Relaxed structures: GaAs0.0625Sb0.9375/AlAs0.4375Sb0.5625 on GaSb(110)

Each layer is strained to the substrate's lattice, and an alloy is one quasirandom cell.

A superlattice of the two layers (Al32As16Ga32Sb48), relaxed in r2SCAN:
128
Lattice="8.6394 0 0 0 12.218 0 0 0 33.7386" pbc="T T T"
Ga 4.316 0.031 1.148
Sb 2.143 4.569 1.135
Sb 6.497 4.569 1.113
Ga 0.007 6.122 1.092
Ga 4.313 6.099 1.105
Sb 2.142 10.754 1.096
Sb 6.497 10.76 1.147
Ga 0.005 0.112 1.23
Sb 4.322 7.657 3.239
Sb 8.635 7.659 3.241
Ga 2.159 9.18 3.224
Sb 4.323 1.567 3.275
As 8.638 1.563 3.269
Ga 2.064 2.999 3.276
Ga 6.577 3.011 3.264
Ga 6.479 9.189 3.265
Ga 0.001 0.096 5.306
Ga 4.319 0.017 5.401
Sb 2.142 4.586 5.401
Sb 6.498 4.589 5.39
Ga 0.001 6.135 5.398
Ga 4.319 6.109 5.379
Sb 2.144 10.736 5.366
Sb 6.496 10.74 5.398
Sb 0.002 1.548 7.548
Sb 4.318 1.55 7.549
Ga 6.485 3.072 7.544
Sb 0.001 7.666 7.548
Sb 4.319 7.665 7.544
Ga 2.143 9.212 7.542
Ga 2.155 3.076 7.563
Ga 6.497 9.21 7.563
Ga 4.319 0.013 9.693
Sb 2.142 4.585 9.727
Sb 6.498 4.585 9.699
Ga 0 6.132 9.695
Ga 4.32 6.106 9.706
Sb 2.144 10.733 9.72
Sb 6.496 10.736 9.732
Ga 0.002 0.093 9.786
As 0 1.556 11.821
Sb 4.323 1.559 11.818
Ga 6.578 3.001 11.823
Sb 4.322 7.651 11.848
Ga 2.065 2.995 11.856
Sb 8.637 7.654 11.851
Ga 2.16 9.177 11.86
Ga 6.479 9.185 11.872
Ga 0.007 0.115 13.863
Ga 4.313 0.036 13.953
Sb 2.143 4.564 14.01
Sb 6.497 4.562 13.965
Ga 0.001 6.124 14.001
Ga 4.319 6.099 13.983
Sb 2.144 10.751 13.983
Sb 6.496 10.751 14.002
Sb 0.013 1.508 16.13
Sb 4.303 1.501 16.142
Ga 6.48 3.033 16.115
Sb 0.018 7.669 16.146
Sb 4.302 7.668 16.142
Ga 2.155 3.106 16.223
Ga 2.143 9.248 16.179
Ga 6.498 9.218 16.184
As 2.139 4.608 18.229
Sb 6.493 4.609 18.228
As 2.146 10.646 18.248
As 6.498 10.638 18.218
Al 4.321 11.969 18.173
Al 0.007 12.061 18.25
Al 0.11 6.096 18.291
Al 4.202 6.076 18.304
Al 2.062 2.992 20.118
Al 6.48 9.032 20.13
As 0.05 1.445 20.181
Sb 4.289 1.469 20.185
Al 6.598 2.861 20.221
As 0.033 7.695 20.203
As 4.284 7.694 20.203
Al 2.156 9.133 20.245
Sb 6.497 4.601 22.241
Al 0.004 6.21 22.194
Al 4.316 6.187 22.177
Al 0.119 12.177 22.188
Sb 2.144 4.605 22.253
As 2.135 10.654 22.262
Sb 6.493 10.669 22.254
Al 4.189 12.089 22.28
Sb 0.037 1.475 24.403
Sb 4.279 1.467 24.414
Al 6.478 3.013 24.377
Sb 0.033 7.684 24.408
Sb 4.286 7.683 24.406
Al 2.143 9.312 24.381
Al 2.156 3.13 24.492
Al 6.494 9.213 24.49
As 2.139 4.604 26.499
Sb 6.493 4.597 26.509
Al 0.111 6.097 26.547
As 2.145 10.663 26.485
As 6.499 10.659 26.497
Al 4.319 11.992 26.481
Al 4.202 6.078 26.562
Al 0.01 12.08 26.551
Al 2.062 2.99 28.397
Al 6.481 9.032 28.388
As 0.048 1.447 28.495
Sb 4.29 1.47 28.509
Al 6.597 2.868 28.528
As 0.033 7.695 28.462
As 4.284 7.695 28.462
Al 2.156 9.133 28.475
Al 4.318 6.19 30.443
Sb 2.142 4.625 30.503
Sb 6.497 4.619 30.536
Al 0.001 6.215 30.459
As 2.134 10.641 30.502
Sb 6.494 10.655 30.513
Al 0.111 12.159 30.495
Al 4.197 12.065 30.592
Al 2.143 9.274 32.594
Sb 0.017 1.5 32.689
Sb 4.3 1.495 32.69
Al 6.481 3.043 32.676
Al 2.156 3.077 32.679
Sb 0.019 7.672 32.683
Sb 4.298 7.67 32.68
Al 6.492 9.19 32.727
